Relaxed crystal structures

Rb3BP2 (C2/c), relaxed in r2SCAN+rVV10:
{"group": "C2/c", "cell": {"a": 9.113, "b": 10.213, "c": 8.316, "beta": 97.47}, "sites": [["Rb", "4e", 0, 0.9159, 0.25], ["Rb", "8f", 0.4207, 0.8491, 0.0467], ["B", "4c", 0.25, 0.25, 0], ["P", "8f", 0.2558, 0.359, 0.8353]]}

RbMgP (P63/mmc), relaxed in r2SCAN+rVV10:
{"group": "P6_3/mmc", "cell": {"a": 4.357, "c": 10.734}, "sites": [["Rb", "2a", 0, 0, 0], ["Mg", "2d", "1/3", "2/3", 0.75], ["P", "2c", "1/3", "2/3", 0.25]]}

Rb2NaInP2 (Ibam), relaxed in r2SCAN:
{"group": "Ibam", "cell": {"a": 6.755, "b": 15.496, "c": 6.707}, "sites": [["Rb", "8j", 0.2342, 0.3244, 0], ["In", "4a", 0, 0, 0.25], ["Na", "4b", 0.5, 0, 0.25], ["P", "8j", 0.2143, 0.0933, 0]]}

Rb2SrMgP2 (Ibam), relaxed in r2SCAN+rVV10:
{"group": "Ibam", "cell": {"a": 7.094, "b": 15.281, "c": 6.923}, "sites": [["Rb", "8j", 0.2846, 0.3138, 0], ["Mg", "4a", 0, 0, 0.25], ["Sr", "4b", 0.5, 0, 0.25], ["P", "8j", 0.2168, 0.0893, 0]]}
